Relaxed structures from a DFT study of Zn at the (10-11)[1-210] symmetric tilt grain boundary in hcp Ru

They can include metastable forms and reference structures, such as a clean host or a free molecule. Learned potentials proposed many of the starting structures, and made any amorphous part.

A bicrystal and its third vector (Ru139Zn), relaxed in r2SCAN:
140
Lattice="6.7603 -4.8633 0 6.7603 4.8633 0 0 0 28.8523" pbc="T T T"
Ru 6.081 -2.669 0
Ru 8.787 -2.669 0
Ru 2.025 -0.425 0
Ru 4.73 -0.428 0
Ru 7.434 -0.429 0
Ru 10.138 -0.428 0
Ru 12.843 -0.425 0
Ru 4.732 2.196 0
Ru 7.434 2.196 0
Ru 10.136 2.196 0
Ru 7.434 -4.097 1.888
Ru 3.377 0.765 1.887
Ru 6.082 0.765 1.886
Ru 8.787 0.765 1.886
Ru 11.491 0.765 1.887
Ru 4.73 -1.521 2.277
Ru 7.434 -1.518 2.279
Ru 10.138 -1.521 2.277
Ru 6.081 3.341 2.275
Ru 8.787 3.341 2.275
Ru 6.082 -3.01 3.975
Ru 8.787 -3.01 3.975
Ru 4.73 1.852 3.976
Ru 7.434 1.855 3.978
Ru 10.138 1.852 3.976
Ru 0.674 -0.391 4.298
Ru 3.377 -0.394 4.295
Ru 6.082 -0.394 4.295
Ru 8.786 -0.394 4.295
Ru 11.491 -0.394 4.295
Ru 4.73 -1.877 6.019
Ru 7.434 -1.878 6.018
Ru 10.139 -1.877 6.019
Ru 6.082 2.984 6.016
Ru 8.786 2.984 6.016
Ru 6.08 -4.123 6.361
Ru 2.027 0.74 6.361
Ru 4.73 0.743 6.364
Ru 7.434 0.742 6.365
Ru 10.137 0.742 6.364
Ru 3.379 -0.752 8.072
Ru 6.082 -0.753 8.066
Ru 8.787 -0.753 8.066
Ru 11.489 -0.752 8.072
Ru 7.434 4.115 8.064
Ru 4.731 -2.996 8.41
Ru 7.434 -2.999 8.418
Ru 3.376 1.867 8.41
Ru 6.083 1.867 8.41
Ru 8.786 1.867 8.41
Ru 2.025 0.387 10.135
Ru 4.729 0.379 10.132
Ru 7.434 0.382 10.132
Ru 10.139 0.379 10.132
Ru 12.844 0.387 10.135
Ru 3.365 -1.858 10.467
Ru 6.079 -1.864 10.451
Ru 8.789 -1.864 10.451
Ru 4.743 3.005 10.467
Ru 7.434 2.992 10.462
Ru 4.735 -3.359 12.148
Ru 3.373 1.504 12.148
Ru 7.434 -3.327 12.155
Ru 6.081 1.505 12.159
Ru 8.787 1.505 12.159
Ru 2.049 -0.786 12.512
Ru 4.725 -0.769 12.531
Ru 10.143 -0.769 12.531
Ru 6.059 4.077 12.512
Ru 7.434 -0.786 12.56
Ru 3.366 -2.194 14.427
Ru 6.119 -2.187 14.426
Ru 8.749 -2.187 14.426
Zn 0.673 0.361 14.426
Ru 3.377 0.42 14.426
Ru 6.054 0.407 14.426
Ru 8.814 0.407 14.426
Ru 11.491 0.42 14.426
Ru 7.434 2.595 14.425
Ru 4.741 2.669 14.427
Ru 2.05 -0.786 16.341
Ru 4.725 -0.769 16.321
Ru 7.434 -0.786 16.291
Ru 10.142 -0.769 16.321
Ru 6.058 4.077 16.34
Ru 4.734 -3.358 16.704
Ru 7.434 -3.327 16.697
Ru 3.373 1.505 16.704
Ru 6.081 1.506 16.693
Ru 8.787 1.506 16.693
Ru 3.364 -1.857 18.386
Ru 6.079 -1.864 18.402
Ru 8.789 -1.864 18.402
Ru 4.743 3.006 18.386
Ru 7.434 2.992 18.39
Ru 2.024 0.387 18.717
Ru 4.729 0.379 18.719
Ru 7.434 0.382 18.72
Ru 10.139 0.379 18.72
Ru 12.843 0.386 18.717
Ru 4.731 -2.997 20.442
Ru 7.434 -3 20.434
Ru 3.377 1.867 20.442
Ru 6.082 1.866 20.443
Ru 8.785 1.866 20.443
Ru 3.379 -0.753 20.78
Ru 6.081 -0.754 20.786
Ru 8.787 -0.753 20.786
Ru 11.489 -0.753 20.78
Ru 7.434 4.114 20.789
Ru 6.081 -4.123 22.491
Ru 2.028 0.74 22.491
Ru 4.731 0.743 22.488
Ru 7.434 0.742 22.488
Ru 10.138 0.743 22.488
Ru 4.73 -1.877 22.834
Ru 7.434 -1.877 22.835
Ru 10.139 -1.877 22.834
Ru 6.082 2.985 22.837
Ru 8.786 2.985 22.837
Ru 0.674 -0.391 24.555
Ru 3.377 -0.393 24.558
Ru 6.082 -0.394 24.558
Ru 8.787 -0.394 24.558
Ru 11.491 -0.393 24.558
Ru 6.081 -3.01 24.877
Ru 8.787 -3.01 24.877
Ru 4.73 1.852 24.876
Ru 7.434 1.854 24.874
Ru 10.138 1.852 24.876
Ru 4.73 -1.522 26.576
Ru 7.434 -1.519 26.574
Ru 10.138 -1.522 26.576
Ru 6.081 3.34 26.578
Ru 8.787 3.34 26.578
Ru 7.434 -4.097 26.965
Ru 3.377 0.765 26.966
Ru 6.082 0.765 26.967
Ru 8.787 0.765 26.967
Ru 11.491 0.765 26.966

A bicrystal and its third vector (Ru83Zn), relaxed in r2SCAN:
84
Lattice="4.0562 -4.8633 0 4.0562 4.8633 0 -0.0001 0 28.845" pbc="T T T"
Ru 3.381 -2.663 0.001
Ru 2.029 -0.422 0.001
Ru 4.732 -0.421 0.001
Ru 7.436 -0.422 0.001
Ru 2.027 2.2 0.001
Ru 4.732 2.201 0.001
Ru 0.676 0.769 1.888
Ru 3.38 0.771 1.89
Ru 6.084 0.772 1.889
Ru 2.028 -1.515 2.279
Ru 4.732 -1.517 2.274
Ru 3.38 3.348 2.278
Ru 3.38 -3.005 3.977
Ru 2.028 1.859 3.977
Ru 4.732 1.858 3.979
Ru 0.676 -0.39 4.294
Ru 3.38 -0.389 4.298
Ru 6.085 -0.389 4.298
Ru 2.028 -1.875 6.019
Ru 4.732 -1.872 6.023
Ru 3.38 2.989 6.019
Ru 2.03 0.747 6.364
Ru 4.732 0.745 6.363
Ru 7.434 0.747 6.364
Ru 0.676 -0.742 8.067
Ru 3.383 -0.748 8.071
Ru 6.082 -0.749 8.071
Ru 4.732 -3.001 8.415
Ru 3.38 1.875 8.413
Ru 6.084 1.875 8.413
Ru 2.026 0.385 10.135
Ru 4.732 0.39 10.134
Ru 7.439 0.385 10.135
Ru 3.367 -1.852 10.463
Ru 6.097 -1.852 10.463
Ru 4.732 2.991 10.461
Ru 4.732 -3.326 12.156
Ru 3.378 1.505 12.159
Ru 6.087 1.505 12.159
Ru 2.047 -0.772 12.506
Ru 7.418 -0.772 12.506
Ru 4.732 -0.79 12.557
Ru 3.401 -2.185 14.424
Ru 6.063 -2.185 14.424
Zn 0.676 0.371 14.424
Ru 3.378 0.409 14.424
Ru 6.087 0.409 14.424
Ru 4.732 2.612 14.424
Ru 2.047 -0.772 16.342
Ru 4.732 -0.79 16.291
Ru 7.418 -0.772 16.342
Ru 4.732 -3.326 16.692
Ru 3.377 1.505 16.689
Ru 6.087 1.505 16.689
Ru 3.367 -1.852 18.385
Ru 6.097 -1.852 18.385
Ru 4.732 2.991 18.387
Ru 2.026 0.385 18.713
Ru 4.732 0.39 18.714
Ru 7.438 0.385 18.713
Ru 4.732 -3.001 20.433
Ru 3.38 1.875 20.435
Ru 6.084 1.875 20.435
Ru 0.676 -0.742 20.781
Ru 3.383 -0.749 20.777
Ru 6.082 -0.749 20.777
Ru 2.03 0.747 22.484
Ru 4.732 0.745 22.485
Ru 7.434 0.747 22.484
Ru 2.028 -1.875 22.829
Ru 4.732 -1.872 22.825
Ru 3.38 2.989 22.829
Ru 3.38 -0.389 24.55
Ru 6.084 -0.389 24.55
Ru 0.676 -0.39 24.554
Ru 3.38 -3.005 24.871
Ru 2.028 1.858 24.871
Ru 4.732 1.858 24.869
Ru 2.028 -1.515 26.569
Ru 4.732 -1.518 26.573
Ru 3.38 3.348 26.569
Ru 0.676 0.769 26.96
Ru 3.38 0.772 26.959
Ru 6.084 0.772 26.958

A bicrystal and its third vector (Ru27Zn), relaxed in r2SCAN:
28
Lattice="2.7041 0 0 -1.352 4.8633 0 0.0002 0.0001 28.7756" pbc="T T T"
Ru 2.027 2.196 0
Ru 0.674 4.439 0.001
Ru 0.674 0.767 1.889
Ru 0.673 3.342 2.275
Ru 2.026 1.856 3.978
Ru -0.679 4.473 4.293
Ru 0.673 2.992 6.017
Ru 2.025 0.747 6.363
Ru -0.679 4.116 8.073
Ru 0.673 1.869 8.406
Ru 2.025 0.393 10.132
Ru -0.68 3.016 10.475
Ru 0.672 1.527 12.154
Ru 0.672 4.072 12.492
Zn 0.673 0.361 14.389
Ru -0.679 2.63 14.389
Ru 0.673 4.072 16.286
Ru 0.674 1.527 16.624
Ru -0.678 3.016 18.302
Ru 2.026 0.393 18.646
Ru 0.674 1.869 20.372
Ru -0.678 4.116 20.705
Ru 2.026 0.747 22.415
Ru 0.673 2.992 22.761
Ru -0.679 4.474 24.485
Ru 2.026 1.856 24.8
Ru 0.674 3.342 26.502
Ru 0.675 0.768 26.889
